Relaxed structures from a DFT study of these cases:
- Cl on Si's site in TiSi2 (Fddd)
- interstitial Cl in TiSi2 (Fddd)
- off-center Cl on Ti's site in TiSi2 (Fddd)

They can include metastable forms and reference structures, such as a clean host or a free molecule. Learned potentials proposed many of the starting structures, and made any amorphous part.

A periodic cell (ClSi128Ti64), relaxed in r2SCAN:
193
Lattice="9.5576 8.2293 8.5228 -9.5576 -8.2293 8.5228 9.5576 -8.2293 -8.5228" pbc="T T T"
Si 8.429 -9.012 -6.389
Si 4.787 -11.025 -4.266
Si 7.179 -9.585 -4.257
Si 7.195 -6.849 -4.254
Si 9.562 -5.456 -4.304
Ti 7.18 -4.112 -4.254
Ti 4.763 -8.242 -4.233
Si 3.611 -13.061 -2.142
Ti 3.611 -10.267 -2.14
Si 5.988 -8.952 -2.13
Si 3.589 -7.488 -2.124
Si 8.37 -7.515 -2.135
Ti 5.976 -6.171 -2.136
Ti 10.751 -6.179 -2.148
Si 8.367 -4.851 -2.141
Si 3.586 -4.824 -2.119
Si 13.145 -4.847 -2.141
Si 5.972 -3.393 -2.133
Si 10.748 -3.416 -2.14
Ti 3.593 -2.059 -2.127
Ti 8.356 -2.072 -2.143
Ti 13.135 -2.113 -2.131
Si 0.139 -15.286 -0.013
Si 2.429 -13.684 -0.022
Ti 0.069 -12.281 -0.033
Si 2.451 -10.977 0.01
Si 4.793 -9.552 -0.001
Si 0.027 -9.511 -0.013
Ti 2.402 -8.218 -0.004
Ti 7.174 -8.22 -0.003
Si 0.015 -6.878 -0.003
Si 4.789 -6.895 -0.001
Si 9.562 -6.885 -0.009
Si 2.405 -5.454 0.005
Si 11.953 -5.459 -0.022
Si 7.169 -5.443 -0.011
Ti 0.015 -4.123 0.004
Ti 4.789 -4.118 0.003
Ti 9.554 -4.118 -0.012
Si 2.412 -2.792 0.005
Si 7.166 -2.783 -0.004
Si 11.936 -2.81 -0.003
Si 0.051 -1.393 -0.012
Si 9.527 -1.351 0.003
Si 14.335 -1.361 -0.005
Si 4.79 -1.338 0.004
Ti 11.879 -0.052 -0.013
Ti 16.793 -0.099 0
Ti 2.424 -0.022 0.002
Ti 7.167 -0.001 -0.001
Ti -1.219 -14.375 2.038
Si 1.207 -13.067 2.099
Si 3.601 -11.631 2.133
Si -1.175 -11.537 2.147
Ti 1.203 -10.28 2.119
Ti 5.973 -10.275 2.136
Si -1.188 -8.936 2.115
Si 3.589 -8.949 2.122
Si 8.354 -8.943 2.134
Si 1.202 -7.514 2.12
Si 5.989 -7.495 2.126
Ti -1.185 -6.179 2.131
Ti 3.604 -6.17 2.133
Ti 8.36 -6.174 2.112
Si 1.206 -4.847 2.129
Si 5.987 -4.84 2.129
Si 10.779 -4.807 2.093
Si -1.178 -3.417 2.13
Si 3.601 -3.398 2.136
Si 8.37 -3.399 2.124
Si 13.151 -3.38 2.123
Ti 1.218 -2.077 2.141
Ti 5.983 -2.065 2.134
Ti 10.756 -2.055 2.122
Ti 15.55 -2.108 2.116
Si 3.6 -0.735 2.14
Si 8.354 -0.725 2.134
Si 13.151 -0.716 2.111
Si 1.238 0.712 2.149
Si 5.974 0.719 2.132
Si 10.729 0.72 2.129
Ti 8.347 2.058 2.142
Si 15.69 0.419 2.312
Si 9.665 -5.548 4.139
Ti 2.388 -12.352 4.248
Si 2.393 -9.59 4.247
Ti 0.003 -8.233 4.249
Ti 4.812 -8.247 4.23
Si 2.377 -6.854 4.226
Ti 11.97 -4.119 4.243
Si 9.572 -2.773 4.246
Si 11.962 -1.331 4.245
Si -4.785 -11.007 4.272
Si 0.011 -11.018 4.255
Si 4.787 -11.02 4.257
Si -2.386 -9.559 4.254
Si 7.173 -9.559 4.268
Ti -4.768 -8.232 4.26
Si -2.384 -6.898 4.259
Si 7.184 -6.882 4.288
Si -4.766 -5.455 4.254
Si 0.004 -5.457 4.271
Si 4.824 -5.49 4.283
Ti -2.38 -4.122 4.259
Ti 2.389 -4.119 4.253
Ti 7.183 -4.108 4.252
Si 0.006 -2.788 4.263
Si 4.787 -2.778 4.262
Si 2.396 -1.336 4.27
Si 7.17 -1.332 4.259
Ti 0.009 -0.007 4.258
Ti 4.785 -0.004 4.266
Ti 9.557 -0.008 4.262
Si 2.406 1.336 4.263
Si 7.16 1.33 4.263
Si 11.939 1.337 4.251
Si 9.522 2.749 4.299
Si 14.299 2.735 4.269
Si 4.785 2.774 4.258
Ti 7.167 4.113 4.269
Ti 11.939 4.123 4.286
Si 8.714 -4.658 6.12
Si 3.423 -7.803 6.195
Si 3.645 -4.682 6.299
Si -3.58 -8.957 6.392
Si 1.136 -9.007 6.381
Si 5.964 -8.938 6.408
Si -5.953 -7.507 6.393
Si -1.195 -7.508 6.383
Si 8.399 -7.535 6.373
Ti -3.572 -6.174 6.389
Ti 1.216 -6.181 6.406
Ti 10.787 -6.171 6.364
Si -1.192 -4.847 6.394
Si -3.572 -3.392 6.388
Si 1.18 -3.379 6.384
Si 6.002 -3.343 6.387
Si 10.863 -3.308 6.39
Ti -1.188 -2.056 6.392
Ti 3.592 -2.042 6.4
Ti 8.394 -2.031 6.385
Si 1.194 -0.713 6.394
Si 5.989 -0.704 6.397
Si 10.779 -0.697 6.38
Si 3.591 0.725 6.392
Si 8.376 0.738 6.387
Ti 5.979 2.061 6.392
Ti 10.764 2.068 6.394
Si 8.36 3.409 6.408
Si 5.978 4.839 6.391
Si 10.759 4.834 6.404
Ti 8.37 6.172 6.397
Ti 6.027 -6.131 6.505
Si 3.869 -6.429 7.937
Cl 7.648 -5.192 8.335
Si -4.763 -6.895 8.523
Si -0.037 -6.904 8.524
Si -2.396 -5.443 8.527
Ti -4.767 -4.11 8.518
Ti -0.046 -4.071 8.531
Ti 4.728 -4.019 8.537
Si -2.403 -2.768 8.521
Si 2.357 -2.715 8.516
Si 7.164 -2.581 8.511
Si -0.013 -1.308 8.527
Si 4.773 -1.266 8.525
Ti 2.391 0.013 8.52
Ti 7.177 0.055 8.518
Si 4.78 1.355 8.52
Si 7.174 2.775 8.526
Ti 4.782 4.118 8.516
Si 7.184 5.411 8.515
Si 2.105 -5.245 8.675
Si 5.744 -6.361 9.179
Ti 3.556 -6.184 10.607
Ti 5.964 -2.053 10.639
Si 1.2 0.728 10.644
Ti 3.588 2.065 10.644
Si 5.981 3.386 10.648
Ti -5.97 -6.173 10.65
Si -3.585 -4.832 10.655
Si -1.222 -3.365 10.669
Si 3.527 -3.36 10.676
Ti 1.178 -2.035 10.666
Si 3.578 -0.701 10.655
Si 5.972 0.727 10.654
Si 1.088 -4.794 10.755
Si 5.833 -4.657 10.792
Si 0 -2.781 12.796
Si 2.4 -1.338 12.789
Ti 0.016 -0.011 12.775
Si 2.425 1.319 12.773
Si 1.219 -0.726 14.905

A periodic cell (ClSi128Ti64), relaxed in r2SCAN:
193
Lattice="9.5576 8.2293 8.5228 -9.5576 -8.2293 8.5228 9.5576 -8.2293 -8.5228" pbc="T T T"
Ti 8.436 -6.159 -6.372
Si 8.08 -9.121 -6.161
Cl 10.869 -6.993 -5.842
Ti 4.771 -8.225 -4.25
Ti 9.557 -8.223 -4.255
Si 7.173 -6.892 -4.265
Si 4.78 -5.449 -4.256
Si 9.526 -5.256 -4.156
Si 7.044 -9.624 -4.131
Si 3.59 -13.062 -2.125
Ti 3.578 -10.285 -2.117
Si 5.93 -8.916 -2.082
Si 3.573 -7.504 -2.125
Si 8.362 -7.505 -2.125
Ti 5.971 -6.168 -2.127
Ti 10.739 -6.148 -2.086
Si 3.588 -4.844 -2.138
Si 8.32 -4.82 -2.086
Si 13.133 -4.81 -2.102
Si 5.972 -3.384 -2.126
Si 10.737 -3.367 -2.109
Ti 13.138 -2.054 -2.125
Si 2.375 -13.666 -0.007
Ti 4.771 -12.337 0.008
Si 2.382 -11.006 0.016
Si 4.77 -9.57 0.014
Ti 2.386 -8.239 0.005
Ti 7.167 -8.226 0.003
Si -0.002 -6.909 0.001
Si 4.778 -6.897 0.003
Si 9.55 -6.894 0.011
Si 2.399 -5.481 -0.002
Si 7.155 -5.457 0.015
Si 11.945 -5.456 0.016
Ti 0.004 -4.189 -0.004
Ti 4.787 -4.132 -0.003
Ti 9.556 -4.11 0.011
Si 2.452 -2.855 -0.017
Si 7.168 -2.775 0.006
Si 11.947 -2.774 0.008
Si 4.799 -1.347 -0.019
Si 9.56 -1.332 0.006
Si 14.343 -1.334 0.003
Ti 11.957 0.002 0.007
Ti 16.784 -0.024 0.023
Si 0.216 -0.033 1.243
Si 1.223 -12.757 2.112
Si -1.199 -11.562 2.131
Si 3.604 -11.569 2.142
Ti 5.975 -10.278 2.125
Ti 1.199 -10.182 2.133
Si 8.366 -8.952 2.114
Si -1.202 -8.933 2.134
Si 3.594 -8.926 2.139
Si 1.198 -7.491 2.133
Si 5.974 -7.507 2.127
Ti -1.195 -6.178 2.133
Ti 3.589 -6.172 2.135
Ti 8.36 -6.169 2.128
Si 1.204 -4.869 2.134
Si 5.973 -4.831 2.137
Si 10.749 -4.83 2.135
Si -1.203 -3.442 2.117
Si 3.605 -3.403 2.141
Si 8.36 -3.39 2.132
Si 13.126 -3.401 2.134
Ti 1.19 -2.17 2.101
Ti 10.75 -2.053 2.134
Ti 15.499 -2.096 2.14
Ti 5.96 -2.05 2.13
Si 3.581 -0.765 2.11
Si 8.362 -0.715 2.128
Si 13.139 -0.728 2.141
Si 5.969 0.729 2.134
Si 10.754 0.723 2.131
Si 15.52 0.733 2.132
Ti 13.154 2.055 2.13
Ti 3.558 2.083 2.169
Si 7.162 -9.54 4.232
Ti 9.554 -8.229 4.228
Si 7.155 -6.871 4.248
Si 9.547 -5.444 4.243
Si 4.869 2.881 4.236
Ti -2.385 -12.324 4.268
Ti 2.394 -12.287 4.281
Si -4.772 -11.01 4.262
Si 4.788 -10.972 4.27
Si 0.005 -10.943 4.256
Si -2.393 -9.553 4.268
Si 2.4 -9.529 4.277
Ti 0.001 -8.217 4.267
Ti 4.784 -8.209 4.267
Si -2.391 -6.888 4.268
Si 2.394 -6.877 4.267
Si -4.781 -5.458 4.265
Si -0.003 -5.454 4.265
Si 4.779 -5.446 4.267
Ti -2.399 -4.127 4.268
Ti 2.387 -4.114 4.262
Ti 7.165 -4.108 4.259
Ti 11.942 -4.125 4.266
Si -0.008 -2.805 4.271
Si 4.783 -2.784 4.264
Si 9.554 -2.773 4.261
Si 14.306 -2.803 4.277
Si 2.378 -1.363 4.258
Si 7.172 -1.336 4.254
Si 11.944 -1.337 4.267
Ti 4.777 0.001 4.269
Ti 9.557 0.001 4.26
Si 7.172 1.338 4.259
Si 11.947 1.334 4.258
Si 9.563 2.778 4.253
Si 2.775 1.576 4.615
Si 8.338 -7.555 6.336
Ti 10.779 -6.148 6.319
Ti -5.973 -10.286 6.379
Ti -1.199 -10.268 6.402
Si -3.583 -8.941 6.392
Si 1.193 -8.932 6.402
Si 5.975 -8.948 6.401
Si -5.965 -7.499 6.377
Si -1.194 -7.501 6.397
Si 3.586 -7.505 6.397
Ti -3.586 -6.168 6.399
Ti 1.197 -6.166 6.397
Ti 5.98 -6.169 6.393
Si -1.193 -4.834 6.394
Si 3.587 -4.836 6.393
Si 8.359 -4.817 6.376
Si -3.588 -3.399 6.403
Si 1.199 -3.389 6.396
Si 5.97 -3.392 6.39
Si 10.756 -3.373 6.389
Ti -1.187 -2.063 6.406
Ti 3.588 -2.07 6.39
Ti 8.361 -2.056 6.387
Si 1.209 -0.697 6.385
Si 5.997 -0.74 6.39
Si 10.753 -0.719 6.388
Si 8.359 0.717 6.391
Ti 5.974 2.052 6.395
Ti 10.748 2.051 6.388
Si 8.352 3.368 6.381
Si 5.968 4.836 6.393
Si 10.751 4.797 6.374
Si 3.698 0.593 6.534
Si 9.699 6.54 8.247
Si 9.43 -6.616 8.28
Ti -7.162 -8.269 8.459
Ti -2.391 -8.223 8.524
Si -4.793 -6.89 8.539
Si 0.004 -6.89 8.525
Si 4.79 -6.901 8.52
Si -2.384 -5.456 8.517
Si 2.394 -5.45 8.527
Si 7.145 -5.425 8.544
Ti 0.002 -4.114 8.52
Ti 4.786 -4.118 8.525
Ti 9.551 -4.07 8.519
Si -2.389 -2.773 8.524
Si 2.393 -2.784 8.52
Si 7.164 -2.77 8.518
Si 0.004 -1.336 8.516
Si 4.781 -1.346 8.528
Si 9.547 -1.319 8.514
Ti 2.38 -0.009 8.544
Ti 7.165 0 8.524
Si 7.165 2.768 8.524
Ti 4.783 4.113 8.53
Si 7.167 5.422 8.503
Si 4.803 1.364 8.557
Si -3.556 -4.815 10.632
Si 1.199 -4.836 10.649
Si -1.189 -3.389 10.644
Si 3.588 -3.394 10.65
Ti 1.199 -2.055 10.642
Si 3.592 -0.718 10.649
Si 1.194 0.729 10.648
Ti -1.196 -6.17 10.652
Si 5.974 -4.816 10.671
Ti 5.979 -2.053 10.656
Si 5.981 0.71 10.666
Ti 3.585 2.058 10.656
Si 5.965 3.373 10.662
Ti -2.381 -4.096 12.778
Ti 2.398 -4.118 12.777
Si 0.012 -2.779 12.762
Si 2.401 -1.352 12.761
Ti 4.78 -0.004 12.781
Si 2.4 1.323 12.759
Ti -1.235 -2.087 14.841
Si 1.218 -0.673 14.836

A periodic cell (ClSi128Ti63), relaxed in r2SCAN:
192
Lattice="9.5576 8.2293 8.5228 -9.5576 -8.2293 8.5228 9.5576 -8.2293 -8.5228" pbc="T T T"
Si 8.369 -8.954 -6.395
Ti 8.372 -6.189 -6.393
Si 4.795 -11.014 -4.277
Si 7.174 -9.573 -4.264
Si 7.169 -6.905 -4.258
Si 9.547 -5.347 -4.269
Si 4.744 -5.464 -4.229
Ti 11.958 -4.164 -4.218
Ti 7.158 -4.12 -4.25
Ti 3.608 -10.27 -2.173
Si 3.601 -7.498 -2.154
Si 3.594 -13.035 -2.131
Si 5.987 -8.941 -2.138
Si 8.372 -7.496 -2.132
Ti 5.981 -6.162 -2.127
Ti 10.754 -6.16 -2.138
Si 3.573 -4.814 -2.117
Si 8.364 -4.826 -2.108
Si 13.158 -4.84 -2.113
Si 5.972 -3.383 -2.118
Ti 8.363 -2.051 -2.093
Si 10.789 -3.412 -2.049
Si 0.014 -15.131 -0.01
Si 2.419 -13.619 -0.003
Ti 0.012 -12.334 0.025
Ti 4.782 -12.321 0.008
Si 2.438 -10.914 -0.032
Si 4.781 -9.553 -0.017
Ti 2.387 -8.193 -0.045
Ti 7.175 -8.222 -0.004
Si 4.778 -6.887 0
Si 9.562 -6.891 0.001
Si 0.007 -6.847 0.033
Si 7.164 -5.453 0.012
Si 11.945 -5.452 0.007
Si 2.39 -5.441 0.003
Ti 0.001 -4.091 -0.001
Ti 4.779 -4.115 0.006
Ti 9.553 -4.119 0.033
Si 2.392 -2.769 -0.001
Si 7.167 -2.784 0.015
Si 11.968 -2.763 0.018
Si 0.003 -1.337 -0.002
Si 4.783 -1.336 0.004
Si 9.57 -1.335 0.005
Si 14.34 -1.341 -0.013
Ti 7.169 -0.002 0
Cl 0.282 -10.676 1.864
Si -1.641 -11.908 1.958
Si 1.265 -13.329 2.144
Si 3.563 -11.638 2.146
Ti 5.96 -10.289 2.126
Si 3.546 -8.961 2.105
Si 8.359 -8.95 2.128
Si 1.218 -7.483 2.15
Si 5.957 -7.522 2.126
Ti 3.585 -6.163 2.133
Ti 8.363 -6.174 2.135
Ti -1.191 -6.124 2.139
Si 1.203 -4.846 2.129
Si 5.973 -4.84 2.138
Si 10.754 -4.837 2.141
Si -1.191 -3.381 2.133
Si 3.584 -3.398 2.131
Si 8.359 -3.393 2.145
Si 13.148 -3.399 2.133
Ti 1.197 -2.064 2.13
Ti 5.975 -2.06 2.136
Ti 10.751 -2.061 2.124
Ti 15.535 -2.052 2.122
Si 3.588 -0.731 2.13
Si 8.361 -0.726 2.121
Si 13.15 -0.72 2.115
Si 1.205 0.666 2.133
Si 5.978 0.721 2.13
Si 10.751 0.715 2.12
Si 15.529 0.705 2.122
Ti 3.601 2.029 2.129
Ti 13.131 2.046 2.127
Ti 8.364 2.056 2.131
Si -1.42 -8.732 2.242
Si 2.302 -9.646 4.189
Ti 4.756 -8.258 4.244
Si 11.971 -1.354 4.215
Ti 9.553 0.007 4.23
Si 4.772 -11.016 4.262
Si -2.377 -9.622 4.287
Si 7.167 -9.571 4.253
Ti -4.78 -8.225 4.266
Ti -0.008 -8.185 4.31
Ti 9.552 -8.229 4.26
Si -2.387 -6.888 4.265
Si 2.396 -6.906 4.258
Si 7.16 -6.901 4.256
Si 4.777 -5.458 4.26
Si 9.56 -5.454 4.27
Si -4.783 -5.443 4.265
Si 0.013 -5.435 4.267
Ti -2.382 -4.121 4.26
Ti 2.394 -4.11 4.263
Ti 7.172 -4.118 4.269
Ti 11.953 -4.117 4.258
Si 0.005 -2.778 4.263
Si 4.775 -2.776 4.256
Si 9.57 -2.781 4.259
Si 2.393 -1.353 4.262
Si 7.174 -1.332 4.261
Ti 0.001 -0.007 4.267
Ti 4.78 -0.003 4.259
Ti 14.341 -0.009 4.252
Si 2.389 1.32 4.267
Si 7.168 1.332 4.257
Si 11.94 1.335 4.254
Si 4.784 2.771 4.263
Si 9.558 2.779 4.263
Ti 7.172 4.107 4.265
Ti 11.943 4.117 4.264
Si 0.132 -11.005 4.428
Si 10.815 -0.719 6.286
Ti -5.975 -10.274 6.395
Ti 3.58 -10.291 6.383
Si 1.214 -8.963 6.397
Si 5.969 -8.952 6.383
Si -3.592 -8.937 6.399
Si -5.975 -7.495 6.39
Si -1.199 -7.507 6.411
Si 3.579 -7.526 6.38
Si 8.363 -7.497 6.387
Ti -3.584 -6.167 6.391
Ti 1.191 -6.191 6.383
Ti 5.97 -6.175 6.387
Ti 10.762 -6.152 6.401
Si -1.193 -4.827 6.397
Si 3.578 -4.847 6.39
Si 8.37 -4.826 6.404
Si -3.578 -3.384 6.389
Si 1.198 -3.397 6.393
Si 5.953 -3.415 6.373
Si 10.778 -3.363 6.402
Ti -1.187 -2.051 6.39
Ti 3.588 -2.064 6.392
Ti 8.38 -2.058 6.377
Si 1.201 -0.718 6.392
Si 5.978 -0.724 6.389
Si 3.585 0.71 6.388
Si 8.385 0.719 6.383
Ti 5.989 2.052 6.393
Ti 10.758 2.054 6.396
Si 8.37 3.398 6.396
Si 5.975 4.834 6.389
Si 10.752 4.841 6.391
Si 9.633 -1.131 8.347
Si 7.096 -2.711 8.45
Ti -7.159 -8.233 8.515
Ti 2.393 -8.225 8.524
Ti 7.172 -8.23 8.517
Si -4.774 -6.894 8.518
Si 0 -6.886 8.524
Si 4.768 -6.908 8.51
Si 7.155 -5.482 8.514
Si -2.39 -5.447 8.528
Si 2.382 -5.448 8.519
Ti -0.001 -4.11 8.525
Ti 4.772 -4.121 8.516
Si -2.383 -2.771 8.524
Si 2.386 -2.781 8.521
Si 0.002 -1.333 8.524
Si 4.764 -1.329 8.52
Ti 2.392 0.002 8.524
Ti 7.193 -0.004 8.528
Si 4.775 1.341 8.514
Si 7.17 2.794 8.524
Ti 4.783 4.117 8.526
Si 7.169 5.457 8.518
Si 5.93 0.773 10.644
Si 5.843 -4.939 10.692
Si -3.591 -4.83 10.657
Si 1.19 -4.835 10.656
Si -1.199 -3.396 10.654
Si 3.57 -3.391 10.651
Ti 1.193 -2.058 10.653
Ti 5.951 -2.051 10.657
Si 3.578 -0.717 10.659
Si 1.193 0.72 10.655
Ti 3.584 2.06 10.656
Si 5.97 3.401 10.656
Si -0.004 -2.779 12.782
Si 4.764 -2.779 12.79
Si 2.385 -1.332 12.785
Si 2.386 1.338 12.788
Ti -1.193 -2.051 14.913
Si 1.195 -0.709 14.912

A periodic cell (ClSi127Ti64), relaxed in r2SCAN:
192
Lattice="9.5576 8.2293 8.5228 -9.5576 -8.2293 8.5228 9.5576 -8.2293 -8.5228" pbc="T T T"
Si 8.257 -9.033 -6.384
Ti 8.409 -6.2 -6.41
Si 4.776 -11.012 -4.256
Ti 4.782 -8.226 -4.263
Si 7.175 -6.888 -4.283
Si 4.775 -5.452 -4.258
Ti 11.952 -4.122 -4.262
Si 7.147 -9.574 -4.24
Si 9.551 -5.4 -4.247
Si 8.369 -7.511 -2.151
Si 3.595 -13.066 -2.133
Ti 3.583 -10.287 -2.128
Si 5.966 -8.947 -2.129
Si 3.582 -7.509 -2.134
Ti 5.978 -6.175 -2.139
Ti 10.745 -6.167 -2.113
Si 3.584 -4.836 -2.13
Si 8.352 -4.837 -2.129
Si 13.148 -4.835 -2.13
Si 5.972 -3.397 -2.133
Si 10.753 -3.389 -2.13
Ti 3.578 -2.059 -2.124
Ti 13.141 -2.061 -2.128
Si 2.396 -13.63 -0.015
Ti 4.778 -12.339 0.002
Si 2.388 -11.006 0.006
Si 4.778 -9.562 -0.001
Ti 2.389 -8.226 -0.001
Ti 7.171 -8.229 -0.011
Si -0.001 -6.888 0
Si 4.778 -6.888 -0.006
Si 9.555 -6.9 0.001
Si 7.163 -5.452 -0.002
Si 11.952 -5.455 0.004
Si 2.387 -5.447 -0.002
Ti 4.776 -4.114 -0.001
Ti 9.559 -4.12 -0.003
Si 2.381 -2.779 0.009
Si 7.171 -2.782 -0.005
Si 11.948 -2.781 0.001
Si 4.8 -1.345 -0.021
Si 9.558 -1.339 -0.001
Si 14.333 -1.335 0.003
Ti 2.364 0.016 0.05
Ti 7.165 0.003 0.001
Ti 11.947 -0.002 0
Si 1.195 -12.912 2.131
Si -1.205 -11.609 2.126
Si 3.595 -11.609 2.136
Ti 1.195 -10.255 2.131
Ti 5.972 -10.287 2.126
Si 8.36 -8.952 2.123
Si -1.196 -8.946 2.131
Si 3.585 -8.946 2.13
Si 1.195 -7.501 2.131
Si 5.968 -7.514 2.116
Ti -1.194 -6.17 2.134
Ti 3.583 -6.17 2.128
Ti 8.362 -6.171 2.126
Si 1.195 -4.832 2.131
Si 5.973 -4.837 2.128
Si 10.752 -4.835 2.131
Si -1.19 -3.407 2.126
Si 3.579 -3.407 2.135
Si 8.364 -3.394 2.128
Si 13.14 -3.394 2.134
Ti 5.979 -2.065 2.126
Ti 10.752 -2.059 2.131
Ti 15.526 -2.065 2.135
Ti 1.195 -1.995 2.131
Si 3.69 -0.803 2.123
Si 8.367 -0.723 2.128
Si 13.138 -0.723 2.134
Cl 1.195 0.749 2.131
Si 5.983 0.724 2.141
Si 10.752 0.721 2.131
Si 15.521 0.724 2.12
Ti 3.538 2.03 2.149
Ti 8.362 2.057 2.131
Ti 13.143 2.057 2.13
Si 7.148 -6.877 4.236
Ti 0.026 0.016 4.212
Si 4.818 2.809 4.244
Ti -2.389 -12.339 4.26
Si -4.781 -11.005 4.266
Si 0.001 -11.006 4.256
Si 4.781 -11.002 4.265
Si -2.389 -9.562 4.262
Si 2.394 -9.564 4.265
Si 7.166 -9.567 4.251
Ti -4.782 -8.229 4.272
Ti 0.001 -8.226 4.262
Ti 4.78 -8.225 4.257
Si -2.389 -6.888 4.268
Si 2.391 -6.888 4.261
Si -4.774 -5.452 4.263
Si 4.773 -5.451 4.261
Si 9.553 -5.455 4.258
Si 0.002 -5.447 4.263
Ti -2.386 -4.114 4.262
Ti 2.389 -4.118 4.264
Ti 7.166 -4.115 4.259
Ti 11.946 -4.12 4.264
Si 0.009 -2.779 4.253
Si 4.781 -2.784 4.265
Si 9.556 -2.781 4.26
Si 2.413 -1.343 4.285
Si 7.171 -1.335 4.258
Si 11.946 -1.339 4.262
Ti 4.782 0.009 4.274
Ti 9.558 -0.002 4.261
Si 7.177 1.335 4.267
Si 11.946 1.336 4.26
Si 9.56 2.779 4.259
Ti 11.948 4.114 4.263
Si 2.575 1.413 4.471
Si 8.301 -7.559 6.309
Ti -1.194 -10.287 6.389
Si 1.193 -8.951 6.394
Si 5.962 -8.958 6.387
Si -3.577 -8.947 6.39
Si -5.98 -7.511 6.413
Si -1.193 -7.509 6.395
Si 3.58 -7.511 6.389
Ti -3.589 -6.175 6.4
Ti 1.195 -6.172 6.393
Ti 5.966 -6.172 6.387
Ti 10.76 -6.167 6.374
Si -1.194 -4.836 6.392
Si 3.584 -4.838 6.394
Si 8.357 -4.835 6.392
Si -3.582 -3.397 6.394
Si 1.195 -3.391 6.392
Si 5.97 -3.392 6.391
Si 10.751 -3.389 6.391
Ti -1.188 -2.059 6.386
Ti 3.588 -2.059 6.399
Ti 8.363 -2.061 6.39
Si 1.195 -0.717 6.388
Si 5.985 -0.729 6.397
Si 10.754 -0.722 6.39
Si 8.367 0.718 6.395
Ti 5.981 2.057 6.398
Ti 10.752 2.057 6.391
Si 8.363 3.391 6.39
Si 5.977 4.837 6.393
Si 10.752 4.838 6.392
Si 3.646 0.67 6.475
Si 9.372 -6.817 8.313
Ti 7.165 -8.221 8.51
Si -4.786 -6.888 8.544
Si 0.001 -6.894 8.524
Si 4.77 -6.894 8.517
Si -2.385 -5.452 8.52
Si 2.387 -5.451 8.525
Si 7.129 -5.42 8.54
Ti -0.001 -4.115 8.521
Ti 4.778 -4.114 8.526
Ti 9.553 -4.122 8.523
Si -2.388 -2.776 8.519
Si 2.388 -2.783 8.525
Si 7.166 -2.772 8.519
Si -0.001 -1.34 8.519
Si 4.781 -1.337 8.533
Si 9.553 -1.334 8.52
Ti 2.385 -0.007 8.539
Ti 7.167 0.004 8.527
Si 4.799 1.353 8.548
Si 7.174 2.778 8.523
Ti 4.781 4.115 8.525
Ti 9.558 4.112 8.52
Si 7.166 5.446 8.52
Si 9.534 6.886 8.499
Si -3.57 -4.826 10.641
Si 1.195 -4.836 10.654
Si 5.96 -4.826 10.666
Si -1.193 -3.392 10.651
Si 3.583 -3.392 10.656
Ti 1.195 -2.055 10.654
Ti 5.975 -2.058 10.658
Si 3.587 -0.723 10.661
Si 1.195 0.727 10.654
Si 5.979 0.715 10.668
Ti 3.585 2.058 10.658
Si 5.974 3.392 10.656
Ti -2.389 -4.114 12.781
Si 0.002 -2.783 12.782
Si 2.391 -1.34 12.788
Ti 0.005 -0.007 12.768
Si 2.392 1.329 12.783
Ti -1.198 -2.059 14.908
Si 1.194 -0.717 14.919
